Relaxed crystal structures

TiGe2 (Fddd), relaxed in PBE:
{"group": "Fddd", "origin": 2, "cell": {"a": 5.076, "b": 8.819, "c": 8.666}, "sites": [["Ti", "8a", 0.125, 0.125, 0.125], ["Ge", "16g", 0.125, 0.125, 0.456]]}

TiCuGe (Pnma), relaxed in PBE:
{"group": "Pnma", "cell": {"a": 6.299, "b": 3.827, "c": 7.322}, "sites": [["Ti", "4c", 0.0223, 0.25, 0.6839], ["Cu", "4c", 0.1525, 0.25, 0.0663], ["Ge", "4c", 0.7617, 0.25, 0.1182]]}

YTiGe (P4/nmm), relaxed in PBE:
{"group": "P4/nmm", "origin": 2, "cell": {"a": 4.061, "c": 7.69}, "sites": [["Y", "2c", 0.25, 0.25, 0.6563], ["Ti", "2a", 0.75, 0.25, 0], ["Ge", "2c", 0.25, 0.25, 0.2428]]}

NdTiGe (P4/nmm), relaxed in PBE:
{"group": "P4/nmm", "origin": 2, "cell": {"a": 4.141, "c": 7.93}, "sites": [["Nd", "2c", 0.25, 0.25, 0.6542], ["Ti", "2a", 0.75, 0.25, 0], ["Ge", "2c", 0.25, 0.25, 0.226]]}

TiGe2 (Cmcm), relaxed in PBE:
{"group": "Cmcm", "cell": {"a": 3.689, "b": 14.339, "c": 3.717}, "sites": [["Ti", "4c", 0, 0.1053, 0.25], ["Ge", "4c", 0, 0.7498, 0.25], ["Ge", "4c", 0, 0.4373, 0.25]]}

GdTiGe (I4/mmm), relaxed in PBE:
{"group": "I4/mmm", "cell": {"a": 4.069, "c": 15.656}, "sites": [["Gd", "4e", 0, 0, 0.3251], ["Ti", "4c", 0, 0.5, 0], ["Ge", "4e", 0, 0, 0.1197]]}

Ti2Pd4Ge3 (Amm2), relaxed in PBE:
{"group": "Amm2", "cell": {"a": 3.784, "b": 11.49, "c": 6.566}, "sites": [["Ti", "4e", 0.5, 0.2916, 0.707], ["Pd", "2b", 0.5, 0, 0.5935], ["Pd", "2a", 0, 0, 0.2463], ["Pd", "4d", 0, 0.1343, 0.8824], ["Ge", "2b", 0.5, 0, -0.0077], ["Ge", "4d", 0, 0.3407, 0.0036]]}
